Relaxed surfaces of BeCN2 (I-42d)

Miller indices refer to the conventional cell with roughly a = 3.8 Å, c = 6.9 Å. A slab's termination, or an adsorbate's site, needn't be the most stable one. Unless it was free, the lattice is the bulk crystal's, which may come from another functional.

A (110) slab (8 Be, 8 C and 16 N atoms), relaxed in r2SCAN+rVV10:
32
Lattice="4.3659 0 0 -1.1558 4.2101 0 0 0 22.9227" pbc="T T F"
N -0.45 3.516 6.632
Be 2.138 0.06 6.896
N 2.404 1.714 6.97
C 3.693 2.326 7.086
N 0.205 1.636 7.973
C 1.606 2.103 8.128
Be 3.202 4.197 8.09
N 1.652 3.582 8.272
N 2.22 1.471 9.37
Be 3.784 2.07 9.495
C 1.03 4.2 9.479
N -0.392 3.753 9.578
N 1.79 3.757 10.681
Be 1.604 2.085 10.804
C 3.209 4.18 10.792
N 0.044 1.454 10.923
N -0.534 3.559 11.999
C 3.787 2.075 12.131
Be 1.026 4.19 12.119
N 2.367 1.652 12.242
N 0.186 1.648 13.345
C 1.608 2.095 13.444
Be 3.206 4.175 13.427
N 1.642 3.576 13.552
N 2.23 1.477 14.65
Be 3.779 2.092 14.833
C 1.028 4.208 14.794
N -0.372 3.741 14.949
C 4.271 0.221 15.836
Be 1.56 2.165 16.027
N 1.827 3.819 15.953
N 0.128 1.411 16.291

A (102) slab (18 Be, 18 C and 36 N atoms), relaxed in r2SCAN+rVV10:
72
Lattice="3.7436 0 0 0 10.2114 0 0 0 23.8311" pbc="T T F"
N 2.988 1.496 6.641
N 3.044 3.831 6.818
N 2.644 8.909 6.815
Be 3.595 7.616 6.907
Be 3.597 10.182 6.866
N 2.842 6.165 6.986
C 3.575 2.548 7.08
C 3.584 5.026 7.178
Be 1.878 1.158 8.014
N 0.967 5.097 7.959
N 1.102 7.536 8.036
C 1.923 8.827 8.012
N 0.806 2.475 8.125
Be 1.855 3.715 8.078
C 1.85 6.302 8.066
N 0.965 9.985 8.159
N 2.994 1.082 9.349
N 2.824 8.863 9.27
C 0.019 10.003 9.348
C 0.025 2.339 9.411
Be 3.722 4.905 9.426
N 2.635 6.189 9.369
Be 0.01 7.476 9.359
N 2.822 3.5 9.49
N 0.952 2.378 10.55
Be 1.89 0.971 10.629
C 1.88 3.534 10.648
N 1.114 4.814 10.64
C 1.881 6.105 10.647
Be 1.893 8.652 10.633
N 0.787 9.923 10.635
N 0.948 7.247 10.753
N 2.82 6.123 11.806
Be 0.008 2.162 11.92
N 2.651 3.445 11.916
Be 0.008 4.729 11.911
C 0.015 7.281 11.921
N 2.991 8.551 11.916
C 0.015 9.821 11.91
N 2.82 0.767 12.026
N 0.948 9.855 13.078
C 1.881 0.786 13.184
N 1.114 2.077 13.191
C 1.88 3.356 13.183
Be 1.89 5.92 13.202
N 0.787 7.178 13.196
Be 1.893 8.45 13.198
N 0.952 4.513 13.282
N 2.822 3.39 14.341
Be 3.722 1.986 14.405
C 0.025 4.551 14.42
N 2.635 0.701 14.462
N 2.994 5.808 14.482
C 0.019 7.099 14.483
Be 0.01 9.626 14.472
N 2.824 8.238 14.561
N 0.806 4.415 15.707
N 0.965 7.117 15.672
C 1.85 0.588 15.765
Be 1.855 3.176 15.753
Be 1.878 5.733 15.818
C 1.923 8.275 15.82
N 1.102 9.566 15.795
N 0.967 1.794 15.872
C 3.584 1.865 16.654
N 2.842 0.726 16.845
C 3.575 4.342 16.751
Be 3.595 9.486 16.924
N 3.044 3.059 17.013
Be 3.597 6.919 16.965
N 2.644 8.193 17.016
N 2.988 5.395 17.19
